Cs3CoCl6 (R-3)

Cs3CoCl6 was derived from Cs3RhF6 (R-3; itself a constructed crystal) by replacing F by Cl, then replacing Rh by Co.

How was it computed?
r2SCAN: meta-GGA DFT (VASP), gave the structure
HSE06: hybrid DFT (VASP), at the r2SCAN geometry
PBEsol: plane-wave DFT (VASP), relaxed for itself
MACE-MPA-0: machine-learned potential, relaxed for itself

Computing times, on virtual CPUs of a shared Intel Xeon server
Method | k-points | One run
r2SCAN (VASP) | 5×5×5 | 3.6 min on 12 CPUs
PBEsol (VASP) | 5×5×5 | 3.2 min on 2 CPUs
HSE06 (VASP) | 3×3×3 | 4.6 min on 16 CPUs
MACE-MPA-0 | n/a | under 1 s on 1 CPU
One run is the wall time to compute the 10-atom cell from scratch, at fixed geometry with those k-points, plus any analysis of its bands, orbitals and charges, which differs between methods.

A machine-learned potential finds that this structure, once disturbed, distorts and gains at least 11 meV per atom. The properties listed below are for a state with no moment on Co.

Where are the atoms?
{"space_group": "R-3 (No. 148, hexagonal axes)", "abc_angstrom": [7.844, 7.844, 18.334], "angles": [90, 90, 120], "sites": [["Cl", "18f", 0.2407, 0.3983, 0.0956], ["Co", "3b", 0, 0, 0.5], ["Cs", "3a", 0, 0, 0], ["Cs", "6c", 0, 0, 0.2531]]}

Co has 6 Cl at 2.26 Å.

What does the calculation predict?
Property | Method and value
Band gap (eV) | r2SCAN gives 2.05, HSE06 gives 3.62, PBEsol gives 1.27
Formation energy (eV/atom) | r2SCAN gives −1.702, PBEsol gives −1.491, MACE-MPA-0 gives −1.528
Volume per atom (Å³) | r2SCAN gives 32.57, PBEsol gives 31.13, MACE-MPA-0 gives 34.31
Harmonic-mean electron mass (m_e) | r2SCAN gives 1.465, PBEsol gives 1.236

In r2SCAN the gap is direct; the valence edge is mainly Co d; the conduction edge is mainly Co d and Cl p. PBEsol+DMFT in the program w2dynamics has no result, as its self-consistent loop didn't settle.

What is known of its stability?
At 0 K, MACE-MPA-0 finds a vibration that is very soft or unstable.